Relaxed structures from a DFT study of an O vacancy near the interface of amorphous La2O3 on amorphous HfO2

They can include metastable forms and reference structures, such as a clean host or a free molecule. Learned potentials proposed many of the starting structures, and made any amorphous part.

A periodic cell (Hf80La72O267, charge +2), relaxed in HSE06:
419
Lattice="11 11 0 -11 11 0 0 0 24.8596" pbc="T T T"
La 1.942 9.23 0.117
La -9.038 9.253 0.052
La 1.244 15.756 0.171
La 1.219 4.691 0.267
O 4.438 6.126 0.305
O -2.738 13.326 0.337
O 4.425 17.15 0.308
Hf -1.304 18.175 0.345
Hf -1.33 7.142 0.375
O 8.266 13.17 0.385
O 0.572 7.414 0.912
La 7.57 10.531 0.896
O -10.288 10.884 0.894
O 0.752 10.94 0.902
O 0.594 18.421 0.855
La -3.32 10.625 0.958
La -6.591 12.945 1.086
La 4.355 12.939 1.103
La -3.415 15.506 1.174
O 0.309 3.063 1.503
La -3.389 4.345 1.47
O -2.162 8.545 1.466
O 0.335 14.162 1.501
O -2.157 19.53 1.472
O -5.121 8.496 1.627
O 5.888 8.487 1.601
O -1.499 16.66 1.698
O -1.54 5.686 1.78
O -8.161 8.652 2.028
O 2.867 8.611 2.059
O -5.027 11.557 2.259
O 6.009 11.581 2.273
O 3.741 3.777 2.377
O 3.772 14.761 2.414
La 4.114 5.914 2.843
La 4.076 16.958 2.845
O -1.768 11.577 2.854
La 0.826 0.83 2.985
La 0.661 11.849 2.992
O -4.475 16.473 3.038
O -4.609 5.684 3.073
O 3.208 11.833 3.13
La -6.48 9.733 3.173
La 4.566 9.786 3.199
O -7.707 11.825 3.206
La 0.795 19.041 3.294
La -3.272 7.662 3.395
La 0.859 7.96 3.359
La -3.297 18.625 3.433
O 9.581 11.249 3.5
O -2.823 3.488 3.558
La -0.178 15.416 3.567
La -0.337 4.274 3.669
O 1.619 5.873 3.789
O 1.608 16.941 3.78
La 7.601 12.276 3.983
La -3.597 11.814 4.168
O 1.069 2.613 4.536
O -1.256 7.865 4.471
O 6.517 9.279 4.47
O -4.248 9.512 4.478
O -9.836 10.008 4.462
O 0.912 10.082 4.475
La 3.488 13.71 4.545
La -7.446 13.78 4.543
O -1.266 18.954 4.457
O 0.941 13.653 4.583
O -6.981 8.126 4.926
O 4.307 4.997 5.021
O 3.711 8.335 5.049
O 4.278 15.904 5.035
O -1.852 15.594 5.097
O -5.085 13.321 5.179
La -4.419 4.524 5.263
O 5.792 13.269 5.254
La -4.333 15.55 5.475
La 9.893 10.11 5.665
O -3.652 6.663 5.819
O -0.887 4.359 5.862
La -1.099 9.926 5.855
O -3.754 17.757 5.858
La 2.647 10.282 6.221
La -8.302 10.542 6.198
O -2.461 11.804 6.243
O 8.383 11.832 6.16
La 2.602 6.346 6.33
La 2.642 17.377 6.31
O 0.689 7.693 6.52
La -5.277 8.262 6.538
La -1.442 17.577 6.534
O 0.676 18.517 6.533
La -1.367 6.504 6.625
La 5.625 8.249 6.554
O 2.844 12.791 6.732
O -8.085 12.959 6.744
La 0.565 2.647 6.899
La 0.65 13.342 6.973
O -5.838 10.505 7.07
O 5.021 10.46 7.132
O -10.379 10.891 7.122
O 0.593 10.796 7.25
La 6.529 12.23 7.391
La -4.372 12.24 7.503
O 1.63 15.423 7.528
O -1.824 19.766 7.64
O 1.711 4.539 7.665
O -7.927 8.78 7.727
O -1.847 8.752 7.724
O 4.33 5.819 7.892
O 3.073 8.636 7.92
O -4.495 14.551 7.905
O 4.268 16.801 7.914
O 6.443 14.519 7.984
La -7.091 14.5 8.333
La 3.918 14.483 8.285
La 0.667 19.853 8.473
La 0.668 8.758 8.628
O -1.367 16.752 8.748
O -1.356 5.915 8.895
O -5.09 8.161 9.049
O 5.915 8.186 9.1
O 0.5 2.35 9.304
La -6.651 9.97 9.338
O 0.543 13.329 9.341
La 4.347 9.995 9.394
O -3.533 11.239 9.528
O 7.434 11.284 9.492
O -6.462 12.349 9.543
La -3.268 4.792 9.587
O 4.442 12.378 9.595
La -3.26 15.778 9.596
La -2.964 8.946 9.748
La 8.054 9.031 9.653
La 0.592 15.878 9.819
La 0.559 4.874 9.943
O 1.693 18.093 9.944
La 3.968 6.683 9.95
O -8.884 10.312 9.987
La 3.958 17.611 9.99
O 1.69 7.053 10.053
O 2.081 10.304 10.057
La -1.273 11.961 10.245
La 9.712 12.027 10.204
O 2.906 15.116 10.322
O -0.738 20.652 10.321
O 2.852 3.956 10.388
O -0.768 9.592 10.416
O -1.823 3.403 10.581
O -1.887 14.312 10.56
La -8.878 12.416 10.725
La 2.134 12.395 10.783
O -5.116 15.071 11.123
O 5.902 15.095 11.127
La -4.874 12.772 11.343
La 6.112 12.801 11.317
O -7.073 8.577 11.538
O 3.911 8.588 11.568
O -3.19 5.99 11.714
La 1.315 19.836 11.724
La 1.317 8.837 11.819
O -3.143 16.912 11.75
O 8.338 12.194 12.129
O 0.085 1.345 12.203
O -2.655 12.163 12.158
O 0.076 12.338 12.227
O 4.417 5.9 12.304
O -3.348 9.525 12.327
O 7.666 9.541 12.296
O 4.425 16.901 12.326
O -0.23 18.139 12.347
O 0.92 4.649 12.424
O -0.215 7.11 12.392
O -7.16 12.654 12.369
O 3.851 12.694 12.395
O 0.914 15.66 12.375
La 3.132 14.964 12.749
La 3.142 3.933 12.767
Hf -4.637 5.159 12.823
Hf -4.648 16.139 12.816
La -1.388 3.23 12.907
La -1.403 14.226 12.887
La -2.329 7.662 13.123
La -2.348 18.669 13.099
O -8.98 10.71 13.202
O 2.035 10.743 13.206
Hf -6.767 7.712 13.314
Hf 4.237 7.694 13.324
O -3.819 14.302 13.35
O 7.195 14.325 13.353
O 2.227 18.459 13.516
O 2.233 7.464 13.579
Hf -2.966 10.953 13.648
Hf 8.029 10.974 13.615
O -4.989 11.758 13.604
O 6.015 11.771 13.589
O -4.778 7.193 13.679
O 6.227 7.182 13.665
Hf 0.734 6.154 13.829
Hf 0.718 17.168 13.775
Hf -7.153 11.371 13.999
Hf 3.865 11.377 14.011
Hf 0.395 0.556 14.123
O -1.138 9.869 14.132
O 9.848 9.876 14.114
Hf 0.403 11.575 14.153
O -6.614 9.438 14.416
O 4.392 9.435 14.417
O -1.439 1.492 14.535
O -5.802 15.372 14.469
O 5.199 15.375 14.469
O 1.309 2.258 14.621
O -1.426 12.501 14.554
O 1.322 13.276 14.614
O -0.422 4.561 14.73
O -0.421 15.573 14.705
O -3.102 5.846 14.839
O -3.111 16.838 14.846
O 2.374 5.006 14.878
O 2.372 16.024 14.856
O -0.689 7.236 15.047
Hf -4.726 13.45 14.962
Hf 6.277 13.468 14.958
O -0.697 18.242 15.019
O -6.818 12.981 15.079
O 4.195 12.982 15.093
O -3.354 8.957 15.443
O 7.64 8.955 15.437
O 4.449 7.048 15.469
O -6.562 7.054 15.467
Hf -4.461 7.118 15.747
Hf 6.541 7.115 15.745
O -3.523 11.752 15.67
O 7.467 11.759 15.663
O -8.298 10.864 15.903
O 2.698 10.865 15.902
Hf 1.111 3.687 15.967
Hf 1.113 14.711 15.951
O -2.956 3.294 16.061
Hf 4.108 4.879 16.12
Hf -1.286 8.934 16.082
O -2.959 14.287 16.059
Hf 4.106 15.897 16.111
Hf -1.598 16.477 16.14
Hf -1.29 19.941 16.059
Hf -1.603 5.472 16.156
O -0.028 11.003 16.2
O 10.968 10.996 16.179
Hf -7.067 9.095 16.411
Hf 3.933 9.095 16.409
O -5.894 11.005 16.493
O 5.099 11 16.489
Hf -1.734 12.439 16.678
Hf 9.257 12.439 16.658
O 2.893 3.419 16.869
O 0.4 5.648 16.895
O -5.565 14.028 16.868
O 5.443 14.029 16.874
O 2.893 14.431 16.856
O 0.401 16.657 16.89
Hf -4.183 10.244 17.044
Hf 6.815 10.245 17.033
O -2.302 7.207 17.071
O -2.299 18.211 17.059
O -0.326 2.88 17.165
O -5.079 5.577 17.197
O -5.26 8.443 17.206
O 2.215 8.369 17.191
O 5.742 8.441 17.21
Hf -7.247 12.515 17.169
Hf 3.762 12.529 17.172
O -0.317 13.895 17.155
O -5.08 16.574 17.206
O 2.212 19.367 17.184
O -2.186 10.426 17.439
O 8.812 10.439 17.428
O 3.336 6.033 17.638
Hf -9.566 10.337 17.554
Hf 1.44 10.342 17.567
O 3.341 17.038 17.643
O -0.169 19.946 17.742
O -0.157 8.939 17.757
Hf -3.899 14.666 17.848
Hf 7.106 14.657 17.862
O -2.257 4.89 18.037
O -9.163 12.365 18.043
O 1.849 12.372 18.047
O -2.26 15.896 18.022
O -3.12 12.813 18.204
O 7.899 12.818 18.209
Hf 1.421 6.595 18.305
O -7.526 10.3 18.267
O 3.474 10.304 18.268
Hf 1.429 17.588 18.305
O 1.407 4.499 19.018
Hf -6.164 6.246 18.972
Hf 4.824 6.247 18.969
O -4.763 10.285 18.996
O 6.231 10.298 18.986
O 1.42 15.507 19.013
O -0.898 1.042 19.145
O -0.9 12.047 19.099
O -6.398 12.666 19.138
O 4.612 12.678 19.145
Hf 0.557 2.615 19.167
Hf -2.117 6.517 19.198
O 8.457 8.504 19.243
Hf 0.57 13.626 19.154
Hf -2.125 17.527 19.175
O -2.529 8.497 19.258
Hf -1.158 10.005 19.338
Hf 9.839 10.006 19.326
O -4.154 6.512 19.643
O -10.084 10.299 19.568
O 0.914 10.313 19.585
O -0.158 17.951 19.648
O -0.151 6.942 19.659
O -4.161 17.511 19.661
O 4.433 4.553 19.833
O -3.986 14.424 19.85
O 4.446 15.556 19.844
Hf -6.538 10.77 19.948
Hf 4.457 10.783 19.943
O 7.02 14.416 19.866
O 2.704 6.633 20.093
O -6.216 7.92 20.108
O 4.77 7.934 20.091
O 2.708 17.633 20.102
Hf -4.317 8.611 20.182
Hf 6.668 8.625 20.165
O -1.072 3.294 20.32
Hf -2.572 12.851 20.325
O -1.067 14.293 20.296
Hf 8.428 12.853 20.355
O 1.7 2.597 20.849
Hf 2.408 4.667 20.823
O 8.467 10.748 20.794
O -2.51 10.756 20.804
O 1.71 13.61 20.841
Hf -5.759 13.833 20.759
Hf 5.254 13.838 20.79
Hf 2.426 15.67 20.828
O -7.853 9.624 21.152
O 3.142 9.643 21.164
O -1.94 5.859 21.309
O -0.665 9.107 21.263
O -1.944 16.862 21.279
O -0.668 20.117 21.251
O -5.267 9.948 21.421
O 5.725 9.954 21.413
O 0.633 5.21 21.53
Hf -9.776 9.936 21.47
Hf 1.213 9.945 21.491
O 0.636 16.212 21.511
O -4.311 12.667 21.599
O 6.699 12.681 21.646
O -6.89 12.039 21.664
O 4.109 12.051 21.658
Hf 3.582 7.645 21.843
O -3.428 7.947 21.839
O 7.554 7.954 21.826
Hf -7.398 7.633 21.86
Hf -0.195 18.027 21.921
Hf -0.195 7.025 21.958
O -7.283 14.491 22.011
O 3.727 14.501 22.027
Hf -0.912 15.044 22.244
Hf -0.904 4.033 22.274
O -4.892 15.229 22.282
O 6.123 15.226 22.322
O -1.922 2.189 22.422
O 1.529 8.121 22.438
O -1.938 13.218 22.391
O 1.526 19.118 22.431
Hf -3.644 5.94 22.523
Hf 8.568 9.577 22.537
Hf -3.667 16.95 22.462
O 2.969 5.836 22.597
Hf -2.424 9.579 22.567
O 2.973 16.831 22.621
O -5.625 6.667 22.707
O 5.358 6.677 22.687
O -9.893 11.408 22.72
O 1.079 11.439 22.705
Hf -8.517 12.994 22.813
Hf 2.475 13.001 22.808
Hf -5.976 10.704 23.143
Hf 4.982 10.708 23.13
O 0.633 3.118 23.371
O -2.607 4.385 23.439
O -1.272 8.119 23.412
Hf -3.76 13.567 23.428
O 0.623 14.136 23.355
O -2.633 15.417 23.402
O -1.297 19.095 23.373
Hf 7.246 13.563 23.498
Hf 4.489 4.767 23.579
Hf 4.521 15.763 23.621
O -0.401 5.757 23.691
O -6.887 8.818 23.66
O 4.086 8.814 23.665
O -0.413 16.76 23.654
O -4.301 9.448 23.871
O 6.675 9.426 23.859
O 9.063 10.735 23.985
O -1.931 10.812 23.961
O 3.362 11.573 24.129
O -7.609 11.571 24.154
O -4.919 12.009 24.196
O 6.05 11.975 24.207
O 3.071 3.374 24.364
O 3.072 14.377 24.368
O -3.575 6.623 24.463
O -3.609 17.582 24.457
La -0.545 1.45 24.588
Hf 5.652 7.735 24.647
La -0.547 12.504 24.628
Hf -5.304 7.749 24.666
O -5.167 14.636 24.733
O 5.854 14.622 24.791

A periodic cell (Hf80La72O267, charge +1, net moment 1 μB), relaxed in HSE06:
419
Lattice="11 11 0 -11 11 0 0 0 24.8596" pbc="T T T"
La -9.052 9.184 0.086
La 1.963 9.236 0.107
La 1.221 15.709 0.23
La 1.214 4.692 0.279
O 4.451 6.133 0.311
O -2.723 13.188 0.333
O 4.422 17.148 0.302
Hf -1.313 7.147 0.357
O 8.287 13.185 0.378
Hf -1.332 18.129 0.355
O 0.584 7.437 0.886
La 7.591 10.528 0.906
La -3.417 10.554 0.868
O -10.272 10.854 0.891
O 0.702 10.899 0.91
O 0.578 18.375 0.879
La -6.595 12.937 1.095
La 4.387 12.947 1.108
La -3.398 15.366 1.333
O -2.174 8.543 1.435
O 0.335 3.04 1.498
La -3.377 4.376 1.452
O 0.325 14.085 1.494
O -2.147 19.519 1.465
O -5.113 8.547 1.583
O 5.909 8.528 1.595
O -1.478 5.655 1.721
O -1.513 16.619 1.712
O -8.139 8.578 2.044
O 2.89 8.632 2.043
O -5.015 11.537 2.234
O 6.036 11.594 2.272
O -7.205 14.765 2.391
O 3.781 14.78 2.402
La 4.058 16.979 2.84
La 4.123 5.912 2.866
La 0.826 0.828 2.979
O -4.6 5.731 3.049
La 0.751 11.829 3.005
O 3.264 11.855 3.137
O -4.48 16.557 3.059
La -6.471 9.749 3.186
La 4.583 9.79 3.21
O -7.702 11.829 3.169
La 0.879 7.967 3.341
La 0.8 19.009 3.332
La -3.271 7.723 3.405
La -3.295 18.661 3.433
O -2.822 3.517 3.538
O -1.493 11.219 3.511
O 9.569 11.25 3.469
La -0.249 15.36 3.625
La -0.324 4.288 3.669
O 1.647 5.87 3.743
O 1.587 16.901 3.782
La 7.613 12.297 3.981
La -3.55 11.947 4.108
O -1.232 7.856 4.443
O 1.064 2.615 4.531
O 6.551 9.326 4.485
O -4.333 9.506 4.463
O -9.846 10.021 4.462
O 1.096 10.038 4.466
La 3.509 13.75 4.549
O -1.266 18.958 4.464
O 0.987 13.65 4.588
La -7.434 13.767 4.561
O 4.331 4.963 5.035
O -7.046 8.175 4.965
O 3.788 8.294 5.04
O 4.297 15.948 5.016
La -4.395 4.561 5.219
O -5.135 13.268 5.281
O 5.814 13.307 5.255
O -1.701 15.593 5.332
La -4.253 15.507 5.373
La -1.077 10.037 5.698
La 9.897 10.121 5.666
O -0.886 4.393 5.845
O -3.654 6.694 5.792
O -3.739 17.725 5.834
La 2.7 10.328 6.212
La -8.312 10.506 6.219
O 8.428 11.884 6.157
La 2.62 6.363 6.322
O -2.56 11.799 6.253
La 2.631 17.384 6.326
O 0.713 7.666 6.513
La -5.289 8.28 6.525
O 0.687 18.574 6.516
La -1.368 6.563 6.61
La 5.66 8.236 6.555
La -1.438 17.608 6.573
O 2.88 12.849 6.743
O -8.107 12.954 6.751
La 0.563 2.657 6.891
La 0.66 13.389 6.969
O -5.894 10.485 7.106
O 5.07 10.467 7.136
O -10.386 10.88 7.143
O 0.621 10.86 7.18
La 6.563 12.24 7.388
La -4.418 12.249 7.48
O 1.618 15.464 7.554
O -1.853 19.82 7.643
O 1.715 4.544 7.654
O -1.833 8.793 7.678
O -7.94 8.749 7.78
O 4.315 5.847 7.902
O 3.08 8.68 7.893
O -4.498 14.566 7.948
O 4.273 16.802 7.918
O 6.44 14.505 8.036
La -7.073 14.524 8.3
La 3.937 14.487 8.302
La 0.66 19.853 8.496
La 0.66 8.829 8.561
O -1.37 16.857 8.82
O -1.372 5.934 8.889
O -5.082 8.16 9.051
O 5.92 8.176 9.108
O 0.497 2.374 9.3
O 0.543 13.334 9.336
La -6.648 9.966 9.357
La 4.358 9.998 9.385
O -3.554 11.256 9.543
O 7.436 11.29 9.5
La -3.271 4.806 9.588
O -6.508 12.36 9.563
O 4.441 12.379 9.606
La -3.261 15.798 9.59
La -2.943 8.97 9.676
La 8.053 9.03 9.664
La 0.576 15.892 9.841
La 0.564 4.91 9.91
La 3.955 6.685 9.956
O 1.677 7.093 10.025
O -8.895 10.322 9.998
O 2.09 10.32 10.038
La 3.949 17.625 9.983
O 1.687 18.096 9.969
La -1.289 11.992 10.233
La 9.719 12.03 10.197
O 2.901 15.119 10.335
O -0.742 20.653 10.342
O 2.869 4.014 10.367
O -0.756 9.626 10.385
O -1.843 3.394 10.572
O -1.845 14.357 10.554
La -8.861 12.44 10.683
La 2.134 12.404 10.775
O -5.111 15.077 11.127
O 5.892 15.101 11.139
La -4.889 12.777 11.329
La 6.12 12.807 11.308
O -7.076 8.589 11.545
O 3.912 8.598 11.564
O -3.165 5.962 11.741
La 1.313 19.85 11.736
La 1.312 8.843 11.78
O -3.135 16.91 11.768
O -2.66 12.192 12.15
O 8.345 12.194 12.126
O 0.091 1.354 12.198
O 0.071 12.349 12.221
O 4.418 5.909 12.305
O -3.346 9.542 12.325
O 7.659 9.54 12.305
O 4.427 16.913 12.328
O 0.916 4.664 12.407
O -0.221 7.126 12.379
O -7.175 12.666 12.372
O 3.852 12.701 12.395
O 0.915 15.668 12.383
O -0.227 18.145 12.358
La 3.136 3.948 12.749
La 3.139 14.973 12.738
Hf -4.635 5.159 12.83
Hf -4.648 16.142 12.817
La -1.391 3.241 12.889
La -1.404 14.247 12.884
La -2.337 7.677 13.109
La -2.344 18.672 13.105
O -8.982 10.704 13.222
O 2.034 10.746 13.2
Hf -6.765 7.72 13.316
Hf 4.234 7.705 13.319
O -3.815 14.312 13.357
O 7.199 14.323 13.356
O 2.232 18.467 13.527
O 2.231 7.471 13.562
Hf -2.967 10.972 13.633
Hf 8.03 10.979 13.612
O -4.992 11.769 13.598
O 6.019 11.775 13.587
O -4.774 7.2 13.678
O 6.226 7.185 13.668
Hf 0.73 6.167 13.812
Hf 0.725 17.174 13.782
Hf -7.157 11.379 13.998
Hf 3.862 11.382 14.003
Hf 0.392 0.568 14.112
O -1.141 9.883 14.124
O 9.847 9.883 14.116
Hf 0.399 11.581 14.136
O -6.608 9.448 14.419
O 4.397 9.443 14.415
O -1.438 1.506 14.532
O -5.803 15.375 14.467
O 5.201 15.371 14.471
O 1.314 2.263 14.616
O -1.422 12.516 14.551
O 1.331 13.274 14.612
O -0.422 4.57 14.721
O -0.416 15.578 14.709
O -3.106 5.847 14.842
O 2.374 5.014 14.869
O 2.378 16.027 14.858
O -3.104 16.848 14.856
O -0.691 7.245 15.037
Hf -4.726 13.456 14.959
Hf 6.282 13.465 14.958
O -0.689 18.248 15.025
O -6.816 12.985 15.082
O 4.203 12.976 15.098
O 7.647 8.948 15.448
O -3.351 8.96 15.442
O -6.556 7.06 15.469
O 4.445 7.055 15.466
Hf -4.458 7.123 15.747
Hf 6.537 7.115 15.743
O -3.52 11.758 15.662
O 7.473 11.754 15.663
O -8.289 10.872 15.913
O 2.709 10.866 15.904
Hf 1.12 14.709 15.946
Hf 1.11 3.695 15.955
O -2.952 3.291 16.061
Hf 4.106 4.883 16.114
Hf -1.599 5.483 16.149
Hf -1.282 8.946 16.07
O -2.958 14.289 16.061
Hf 4.108 15.899 16.109
Hf -1.589 16.484 16.147
Hf -1.281 19.946 16.064
O -0.022 11.004 16.189
O 10.973 11 16.177
Hf -7.061 9.102 16.413
Hf 3.939 9.1 16.409
O -5.888 11.014 16.498
O 5.111 10.998 16.5
Hf -1.73 12.448 16.673
Hf 9.264 12.44 16.652
O 2.889 3.423 16.863
O 0.403 5.652 16.892
O -5.566 14.034 16.868
O 5.451 14.024 16.878
O 2.9 14.431 16.854
O 0.41 16.659 16.89
Hf 6.825 10.239 17.037
Hf -4.177 10.25 17.035
O -2.296 7.214 17.067
O -2.275 18.215 17.073
O -0.316 2.879 17.163
O -5.078 5.577 17.194
O -5.253 8.448 17.208
O 2.222 8.373 17.19
O 5.743 8.438 17.212
Hf -7.241 12.523 17.169
Hf 3.772 12.527 17.173
O -0.311 13.899 17.151
O -5.078 16.575 17.197
O 2.218 19.372 17.184
O -2.181 10.433 17.432
O 8.821 10.442 17.435
O 3.342 6.035 17.635
Hf -9.559 10.343 17.556
Hf 1.446 10.346 17.559
O 3.343 17.039 17.64
O -0.154 8.946 17.748
O -0.159 19.951 17.745
Hf -3.897 14.671 17.848
Hf 7.115 14.656 17.861
O -2.25 4.895 18.03
O 1.855 12.374 18.042
O -2.254 15.896 18.024
O -9.154 12.366 18.053
O -3.117 12.817 18.201
O 7.917 12.822 18.212
Hf 1.431 6.591 18.304
O -7.52 10.3 18.27
O 3.479 10.306 18.271
Hf 1.433 17.593 18.306
O 1.42 4.505 19.015
Hf -6.163 6.241 18.968
Hf 4.832 6.253 18.966
O -4.756 10.295 18.988
O 6.243 10.293 18.99
O 1.425 15.506 19.012
O -0.893 12.051 19.085
O -6.386 12.677 19.137
O 4.621 12.677 19.149
O -0.88 1.039 19.16
Hf 0.567 2.623 19.167
Hf -2.112 6.521 19.192
O 8.472 8.504 19.249
Hf 0.578 13.627 19.152
Hf -2.117 17.525 19.181
O -2.523 8.501 19.254
Hf -1.151 10.01 19.325
Hf 9.851 10.004 19.336
O -4.152 6.513 19.627
O -10.069 10.288 19.575
O 0.92 10.317 19.578
O -4.154 17.519 19.634
O -0.144 6.944 19.653
O -0.15 17.95 19.652
O 4.448 4.559 19.834
O 4.452 15.552 19.842
Hf -6.53 10.782 19.941
Hf 4.469 10.78 19.945
O -3.974 14.431 19.851
O 7.03 14.416 19.865
O 2.715 6.636 20.09
O -6.219 7.919 20.098
O 4.783 7.929 20.102
O 2.711 17.631 20.098
Hf -4.323 8.613 20.16
Hf 6.683 8.621 20.172
O -1.063 3.297 20.318
Hf -2.563 12.857 20.323
O -1.057 14.291 20.298
Hf 8.442 12.85 20.358
O 1.714 2.608 20.845
Hf 2.428 4.671 20.823
O 8.479 10.743 20.803
O -2.501 10.762 20.788
O 1.72 13.604 20.838
Hf -5.743 13.841 20.769
Hf 5.267 13.836 20.791
Hf 2.431 15.666 20.827
O -7.837 9.637 21.17
O 3.152 9.64 21.158
O -1.933 5.861 21.299
O -0.656 9.108 21.251
O -1.937 16.852 21.291
O -0.656 20.112 21.26
O -5.259 9.952 21.407
O 5.734 9.951 21.417
O 0.646 5.204 21.52
Hf -9.767 9.937 21.479
Hf 1.226 9.94 21.481
O 0.643 16.206 21.509
O -4.292 12.677 21.603
O 6.712 12.681 21.647
O -6.881 12.049 21.654
O 4.122 12.047 21.663
O -3.44 7.943 21.818
O 7.571 7.942 21.825
Hf -0.18 7.017 21.942
Hf -7.396 7.629 21.853
Hf 3.604 7.643 21.853
Hf -0.186 18.018 21.934
O -7.268 14.496 22.019
O 3.735 14.495 22.026
Hf -0.891 4.033 22.273
Hf -0.898 15.036 22.254
O -4.877 15.228 22.299
O 6.127 15.229 22.318
O -1.908 2.191 22.42
O 1.538 8.119 22.433
O -1.918 13.2 22.392
O 1.536 19.112 22.431
Hf -3.64 5.94 22.515
Hf -2.416 9.563 22.527
Hf 8.584 9.564 22.547
Hf -3.645 16.939 22.501
O 2.992 5.836 22.595
O 2.984 16.826 22.606
O -5.624 6.667 22.698
O 5.38 6.673 22.7
O -9.901 11.428 22.699
O 1.098 11.427 22.706
Hf -8.513 13.005 22.814
Hf 2.491 13 22.812
Hf -6.012 10.696 23.121
Hf 5.002 10.707 23.135
O 0.643 3.12 23.373
O -2.598 4.39 23.429
O -1.288 8.084 23.376
Hf -3.743 13.553 23.447
O 0.642 14.124 23.353
O -2.61 15.387 23.426
O -1.277 19.086 23.388
Hf 7.263 13.564 23.5
Hf 4.51 4.763 23.603
Hf 4.519 15.758 23.617
O -0.381 5.751 23.678
O -6.9 8.807 23.657
O 4.107 8.812 23.661
O -0.4 16.742 23.659
O -4.318 9.434 23.843
O 6.692 9.43 23.855
O -1.923 10.75 23.952
O 9.075 10.737 23.985
O -7.625 11.578 24.135
O 3.375 11.572 24.139
O -4.939 11.984 24.175
O 6.065 11.98 24.21
O 3.082 3.385 24.372
O 3.081 14.374 24.372
O -3.584 6.616 24.456
O -3.578 17.607 24.457
La -0.523 1.437 24.586
La -0.528 12.455 24.575
Hf -5.32 7.733 24.654
Hf 5.678 7.732 24.656
O -5.134 14.623 24.755
O 5.866 14.628 24.785
